Relaxed surfaces of Rh3Si7 (Im-3m)

Miller indices refer to the conventional cell with roughly a = 8.3 Å. A slab's termination, or an adsorbate's site, needn't be the most stable one. Unless it was free, the lattice is the bulk crystal's, which may come from another functional.

A (111) slab with H added as an adsorbate (1 H, 24 Rh and 56 Si atoms), relaxed in r2SCAN with the first 41 atoms held:
81
Lattice="11.7958 0 0 5.8979 10.2154 0 0 0 24.0179" pbc="T T F"
Si 0 0 6.07
Rh 2.168 1.252 6.801
Rh 9.628 1.252 6.801
Rh 5.898 7.712 6.801
Si 4.654 0.846 6.934
Si 7.142 0.846 6.934
Si 3.059 3.608 6.934
Si 8.736 3.608 6.934
Si 4.303 5.762 6.934
Si 7.493 5.762 6.934
Si 11.796 4.559 7.108
Si 9.846 7.936 7.108
Si 13.745 7.936 7.108
Si 11.796 2.184 7.397
Si 7.789 9.123 7.397
Si 15.802 9.123 7.397
Rh 9.844 5.684 7.717
Rh 13.747 5.684 7.717
Rh 11.796 9.064 7.717
Si 11.796 6.81 8.52
Si 5.898 3.405 8.583
Si 1.995 1.152 9.095
Si 9.8 1.152 9.095
Si 5.898 7.911 9.095
Rh 5.898 1.1 9.167
Rh 3.902 4.558 9.167
Rh 7.894 4.558 9.167
Si 10.308 4.214 9.55
Si 13.283 4.214 9.55
Si 8.804 6.82 9.55
Si 14.788 6.82 9.55
Si 10.291 9.397 9.55
Si 13.301 9.397 9.55
Si 3.904 2.254 9.943
Si 7.892 2.254 9.943
Rh 11.796 2.321 9.929
Si 5.898 5.707 9.943
Rh 7.908 9.055 9.929
Rh 15.684 9.055 9.929
Si 0 0 10.66
Si 11.796 6.81 10.857
Si 5.894 1.101 11.58
Rh 11.797 4.489 11.59
Si 3.903 4.557 11.574
Si 7.892 4.56 11.58
Rh 9.786 7.971 11.586
Rh 13.806 7.969 11.59
Si 10.318 2.567 11.937
Si 14.731 10.21 11.936
Si 13.291 2.607 11.969
Si 7.403 7.627 11.965
Si 16.184 7.617 11.968
Si 8.892 10.207 11.965
Rh 3.901 2.252 12.345
Rh 5.899 5.713 12.343
Rh 7.89 2.255 12.38
Si 9.804 5.666 12.42
Si 13.791 5.658 12.423
Si 11.791 9.108 12.42
Si 5.893 3.41 12.918
Si 5.9 10.213 12.998
Rh 1.951 1.126 13.794
Rh 9.839 1.129 13.8
Rh 5.898 7.962 13.794
Si 11.807 4.624 14.121
Si 9.902 7.903 14.113
Si 13.694 7.894 14.121
Si 11.799 2.254 14.398
Si 7.848 9.088 14.403
Si 15.743 9.085 14.399
Si 7.516 1 14.567
Si 4.295 1.06 14.599
Si 3.091 3.196 14.599
Si 8.791 3.208 14.566
Si 4.679 5.937 14.603
Si 7.124 5.961 14.601
Rh 9.633 5.561 14.722
Rh 13.966 5.557 14.716
Rh 11.796 9.308 14.722
Si 11.803 6.805 15.438
H 7.578 2.433 15.523

A (111) slab with CO added as an adsorbate (1 C, 1 O, 24 Rh and 56 Si atoms), relaxed in r2SCAN with the first 41 atoms held:
82
Lattice="11.7958 0 0 5.8979 10.2154 0 0 0 24.0179" pbc="T T F"
Si 0 0 6.07
Rh 2.168 1.252 6.801
Rh 9.628 1.252 6.801
Rh 5.898 7.712 6.801
Si 4.654 0.846 6.934
Si 7.142 0.846 6.934
Si 3.059 3.608 6.934
Si 8.736 3.608 6.934
Si 4.303 5.762 6.934
Si 7.493 5.762 6.934
Si 11.796 4.559 7.108
Si 9.846 7.936 7.108
Si 13.745 7.936 7.108
Si 11.796 2.184 7.397
Si 7.789 9.123 7.397
Si 15.802 9.123 7.397
Rh 9.844 5.684 7.717
Rh 13.747 5.684 7.717
Rh 11.796 9.064 7.717
Si 11.796 6.81 8.52
Si 5.898 3.405 8.583
Si 1.995 1.152 9.095
Si 9.8 1.152 9.095
Si 5.898 7.911 9.095
Rh 5.898 1.1 9.167
Rh 3.902 4.558 9.167
Rh 7.894 4.558 9.167
Si 10.308 4.214 9.55
Si 13.283 4.214 9.55
Si 8.804 6.82 9.55
Si 14.788 6.82 9.55
Si 10.291 9.397 9.55
Si 13.301 9.397 9.55
Si 3.904 2.254 9.943
Si 7.892 2.254 9.943
Rh 11.796 2.321 9.929
Si 5.898 5.707 9.943
Rh 7.908 9.055 9.929
Rh 15.684 9.055 9.929
Si 0 0 10.66
Si 11.796 6.81 10.857
Si 5.892 1.136 11.584
Si 3.93 4.535 11.584
Rh 11.794 4.479 11.567
Si 7.889 4.555 11.568
Rh 9.776 7.975 11.568
Rh 13.812 7.975 11.557
Si 10.32 2.546 11.917
Si 7.364 7.665 11.919
Si 16.211 7.662 11.935
Si 14.742 10.208 11.935
Si 13.283 2.591 11.957
Si 8.886 10.209 11.956
Si 13.789 5.649 12.331
Si 9.809 5.664 12.32
Si 11.787 9.118 12.332
Rh 7.919 2.243 12.373
Rh 3.902 2.253 12.39
Rh 5.902 5.736 12.374
Si 17.691 10.213 13.016
Si 5.973 3.449 13.057
Rh 1.958 1.131 13.818
Rh 9.837 1.122 13.853
Rh 5.89 7.958 13.855
Si 11.802 4.6 14.06
Si 9.885 7.921 14.062
Si 13.718 7.921 14.061
Si 7.514 0.734 14.331
Si 9.052 3.327 14.316
Si 4.387 6.146 14.331
Si 7.407 6.172 14.315
Si 11.806 2.25 14.453
Si 7.854 9.101 14.452
Si 15.739 9.089 14.505
Si 4.29 0.807 14.579
Si 2.843 3.314 14.578
C 4.555 2.631 14.7
Rh 9.663 5.579 14.651
Rh 13.915 5.594 14.662
Rh 11.802 9.256 14.662
O 5.751 3.32 14.762
Si 11.8 6.813 15.331

A (111) slab with CO added as an adsorbate (1 C, 1 O, 24 Rh and 56 Si atoms), relaxed in r2SCAN with the first 41 atoms held:
82
Lattice="11.7958 0 0 5.8979 10.2154 0 0 0 24.0179" pbc="T T F"
Si 0 0 6.07
Rh 2.168 1.252 6.801
Rh 9.628 1.252 6.801
Rh 5.898 7.712 6.801
Si 4.654 0.846 6.934
Si 7.142 0.846 6.934
Si 3.059 3.608 6.934
Si 8.736 3.608 6.934
Si 4.303 5.762 6.934
Si 7.493 5.762 6.934
Si 11.796 4.559 7.108
Si 9.846 7.936 7.108
Si 13.745 7.936 7.108
Si 11.796 2.184 7.397
Si 7.789 9.123 7.397
Si 15.802 9.123 7.397
Rh 9.844 5.684 7.717
Rh 13.747 5.684 7.717
Rh 11.796 9.064 7.717
Si 11.796 6.81 8.52
Si 5.898 3.405 8.583
Si 1.995 1.152 9.095
Si 9.8 1.152 9.095
Si 5.898 7.911 9.095
Rh 5.898 1.1 9.167
Rh 3.902 4.558 9.167
Rh 7.894 4.558 9.167
Si 10.308 4.214 9.55
Si 13.283 4.214 9.55
Si 8.804 6.82 9.55
Si 14.788 6.82 9.55
Si 10.291 9.397 9.55
Si 13.301 9.397 9.55
Si 3.904 2.254 9.943
Si 7.892 2.254 9.943
Rh 11.796 2.321 9.929
Si 5.898 5.707 9.943
Rh 7.908 9.055 9.929
Rh 15.684 9.055 9.929
Si 0 0 10.66
Si 11.796 6.81 10.857
Si 5.898 1.126 11.585
Si 3.953 4.539 11.569
Si 7.867 4.546 11.589
Rh 11.807 4.486 11.555
Rh 9.787 7.971 11.561
Rh 13.81 7.977 11.569
Si 8.854 0 11.949
Si 10.336 2.567 11.941
Si 13.272 2.564 11.944
Si 7.381 7.666 11.95
Si 16.206 7.653 12.003
Si 8.85 10.178 11.978
Rh 3.849 2.194 12.266
Si 9.812 5.664 12.324
Si 13.805 5.656 12.347
Rh 7.913 2.247 12.399
Rh 5.915 5.737 12.383
Si 11.781 9.117 12.373
Si 0.07 0.013 13.048
Si 5.82 3.382 13.05
Rh 9.886 1.143 13.847
Rh 2.035 1.199 13.904
Rh 5.935 7.948 13.901
Si 11.835 4.616 14.066
Si 13.718 7.947 14.067
Si 9.91 7.978 14.071
Si 9.056 3.351 14.318
Si 7.578 0.745 14.358
Si 3.065 3.399 14.363
Si 7.415 6.166 14.353
Si 11.854 2.267 14.483
Si 15.772 9.081 14.46
Si 7.867 9.155 14.508
Si 4.536 1.304 14.572
Rh 13.941 5.616 14.648
Si 4.65 5.771 14.645
Rh 9.69 5.605 14.651
Rh 11.835 9.341 14.69
C 4.965 3.364 14.753
Si 11.821 6.834 15.324
O 5.325 4.435 15.598

A (111) slab with CO added as an adsorbate (1 C, 1 O, 24 Rh and 56 Si atoms), relaxed in r2SCAN with the first 41 atoms held:
82
Lattice="11.7958 0 0 5.8979 10.2154 0 0 0 24.0179" pbc="T T F"
Si 0 0 6.07
Rh 2.168 1.252 6.801
Rh 9.628 1.252 6.801
Rh 5.898 7.712 6.801
Si 4.654 0.846 6.934
Si 7.142 0.846 6.934
Si 3.059 3.608 6.934
Si 8.736 3.608 6.934
Si 4.303 5.762 6.934
Si 7.493 5.762 6.934
Si 11.796 4.559 7.108
Si 9.846 7.936 7.108
Si 13.745 7.936 7.108
Si 11.796 2.184 7.397
Si 7.789 9.123 7.397
Si 15.802 9.123 7.397
Rh 9.844 5.684 7.717
Rh 13.747 5.684 7.717
Rh 11.796 9.064 7.717
Si 11.796 6.81 8.52
Si 5.898 3.405 8.583
Si 1.995 1.152 9.095
Si 9.8 1.152 9.095
Si 5.898 7.911 9.095
Rh 5.898 1.1 9.167
Rh 3.902 4.558 9.167
Rh 7.894 4.558 9.167
Si 10.308 4.214 9.55
Si 13.283 4.214 9.55
Si 8.804 6.82 9.55
Si 14.788 6.82 9.55
Si 10.291 9.397 9.55
Si 13.301 9.397 9.55
Si 3.904 2.254 9.943
Si 7.892 2.254 9.943
Rh 11.796 2.321 9.929
Si 5.898 5.707 9.943
Rh 7.908 9.055 9.929
Rh 15.684 9.055 9.929
Si 0 0 10.66
Si 11.796 6.81 10.857
Si 5.898 1.117 11.57
Rh 11.796 4.484 11.566
Si 3.905 4.552 11.575
Si 7.891 4.552 11.575
Rh 9.795 7.983 11.593
Rh 13.797 7.983 11.593
Si 10.306 2.594 11.947
Si 13.286 2.594 11.947
Si 7.386 7.668 11.947
Si 16.206 7.667 11.947
Si 8.901 10.211 11.974
Si 14.691 10.211 11.974
Rh 3.889 2.263 12.331
Rh 7.907 2.263 12.331
Rh 5.898 5.717 12.407
Si 9.815 5.661 12.372
Si 13.776 5.661 12.372
Si 11.796 9.15 12.479
Si 11.796 0.028 13.007
Si 5.898 3.366 12.959
Rh 9.838 1.15 13.802
Rh 1.958 1.15 13.802
Rh 5.898 7.983 13.842
Si 11.796 4.601 14.062
Si 9.953 7.976 14.137
Si 13.638 7.976 14.137
Si 4.376 6.205 14.343
Si 7.42 6.203 14.343
Si 11.796 2.254 14.415
Si 7.88 9.138 14.438
Si 15.712 9.137 14.438
Si 4.343 1.224 14.62
Si 7.453 1.223 14.619
Si 3.055 3.236 14.613
Si 8.74 3.235 14.614
Rh 9.67 5.602 14.687
Rh 13.922 5.602 14.687
Rh 11.796 9.454 14.892
Si 11.796 6.72 15.476
C 11.796 9.587 16.828
O 11.797 9.662 17.967

A (111) slab (24 Rh and 56 Si atoms), relaxed in r2SCAN with the first 41 atoms held:
80
Lattice="11.7958 0 0 5.8979 10.2154 0 0 0 24.0179" pbc="T T F"
Si 0 0 6.07
Rh 2.168 1.252 6.801
Rh 9.628 1.252 6.801
Rh 5.898 7.712 6.801
Si 4.654 0.846 6.934
Si 7.142 0.846 6.934
Si 3.059 3.608 6.934
Si 8.736 3.608 6.934
Si 4.303 5.762 6.934
Si 7.493 5.762 6.934
Si 11.796 4.559 7.108
Si 9.846 7.936 7.108
Si 13.745 7.936 7.108
Si 11.796 2.184 7.397
Si 7.789 9.123 7.397
Si 15.802 9.123 7.397
Rh 9.844 5.684 7.717
Rh 13.747 5.684 7.717
Rh 11.796 9.064 7.717
Si 11.796 6.81 8.52
Si 5.898 3.405 8.583
Si 1.995 1.152 9.095
Si 9.8 1.152 9.095
Si 5.898 7.911 9.095
Rh 5.898 1.1 9.167
Rh 3.902 4.558 9.167
Rh 7.894 4.558 9.167
Si 10.308 4.214 9.55
Si 13.283 4.214 9.55
Si 8.804 6.82 9.55
Si 14.788 6.82 9.55
Si 10.291 9.397 9.55
Si 13.301 9.397 9.55
Si 3.904 2.254 9.943
Si 7.892 2.254 9.943
Rh 11.796 2.321 9.929
Si 5.898 5.707 9.943
Rh 7.908 9.055 9.929
Rh 15.684 9.055 9.929
Si 0 0 10.66
Si 11.796 6.81 10.857
Si 5.886 1.114 11.565
Si 3.907 4.54 11.565
Rh 11.803 4.484 11.574
Si 7.883 4.552 11.571
Rh 9.785 7.98 11.574
Rh 13.814 7.976 11.586
Si 10.323 2.564 11.928
Si 7.382 7.659 11.928
Si 13.29 2.599 11.956
Si 16.209 7.662 11.956
Si 8.896 10.209 11.956
Si 14.74 10.207 11.956
Rh 3.892 2.247 12.328
Si 9.81 5.664 12.327
Rh 7.901 2.255 12.397
Rh 5.903 5.715 12.397
Si 13.792 5.653 12.372
Si 11.791 9.118 12.372
Si 0.023 0.013 13.014
Si 5.86 3.383 12.969
Rh 1.975 1.14 13.805
Rh 9.86 1.14 13.843
Rh 5.917 7.969 13.843
Si 11.844 4.621 14.074
Si 9.925 7.947 14.074
Si 13.717 7.919 14.1
Si 9.075 3.341 14.341
Si 7.43 6.19 14.341
Si 7.531 0.775 14.353
Si 11.856 2.269 14.438
Si 4.437 6.134 14.354
Si 7.893 9.133 14.438
Si 15.763 9.101 14.496
Si 4.355 1.131 14.614
Si 3.158 3.206 14.614
Rh 9.695 5.598 14.658
Rh 13.969 5.579 14.692
Rh 11.817 9.308 14.692
Si 11.822 6.825 15.388

A (111) slab (24 Rh and 56 Si atoms), relaxed in r2SCAN with the first 41 atoms held:
80
Lattice="11.7958 0 0 5.8979 10.2154 0 0 0 24.0179" pbc="T T F"
Si 0 0 6.07
Rh 2.168 1.252 6.801
Rh 9.628 1.252 6.801
Rh 5.898 7.712 6.801
Si 4.654 0.846 6.934
Si 7.142 0.846 6.934
Si 3.059 3.608 6.934
Si 8.736 3.608 6.934
Si 4.303 5.762 6.934
Si 7.493 5.762 6.934
Si 11.796 4.559 7.108
Si 9.846 7.936 7.108
Si 13.745 7.936 7.108
Si 11.796 2.184 7.397
Si 7.789 9.123 7.397
Si 15.802 9.123 7.397
Rh 9.844 5.684 7.717
Rh 13.747 5.684 7.717
Rh 11.796 9.064 7.717
Si 11.796 6.81 8.52
Si 5.898 3.405 8.583
Si 1.995 1.152 9.095
Si 9.8 1.152 9.095
Si 5.898 7.911 9.095
Rh 5.898 1.1 9.167
Rh 3.902 4.558 9.167
Rh 7.894 4.558 9.167
Si 10.308 4.214 9.55
Si 13.283 4.214 9.55
Si 8.804 6.82 9.55
Si 14.788 6.82 9.55
Si 10.291 9.397 9.55
Si 13.301 9.397 9.55
Si 3.904 2.254 9.943
Si 7.892 2.254 9.943
Rh 11.796 2.321 9.929
Si 5.898 5.707 9.943
Rh 7.908 9.055 9.929
Rh 15.684 9.055 9.929
Si 0 0 10.66
Si 11.796 6.81 10.857
Si 5.905 1.108 11.575
Si 7.881 4.55 11.57
Rh 11.788 4.486 11.586
Si 3.913 4.56 11.575
Rh 9.779 7.966 11.586
Rh 13.806 7.971 11.575
Si 13.261 2.558 11.944
Si 16.188 7.625 11.947
Si 8.846 10.205 11.944
Si 14.698 10.207 11.947
Si 10.301 2.602 11.978
Si 7.404 7.62 11.978
Rh 7.893 2.244 12.339
Rh 5.89 5.714 12.339
Rh 3.896 2.25 12.402
Si 9.789 5.652 12.421
Si 13.788 5.669 12.376
Si 11.804 9.106 12.377
Si 5.929 3.423 12.958
Si 17.674 10.204 13.006
Rh 1.94 1.12 13.844
Rh 9.823 1.113 13.797
Rh 5.876 7.95 13.797
Si 11.743 4.607 14.11
Si 9.861 7.867 14.11
Si 13.678 7.897 14.09
Si 4.246 0.712 14.347
Si 2.74 3.321 14.347
Si 11.737 2.24 14.447
Si 7.808 9.045 14.447
Si 15.72 9.076 14.395
Si 7.473 1.055 14.615
Si 8.628 3.177 14.618
Si 4.65 5.944 14.615
Si 7.065 5.884 14.618
Rh 9.594 5.539 14.719
Rh 13.917 5.561 14.688
Rh 11.774 9.272 14.688
Si 11.763 6.791 15.413
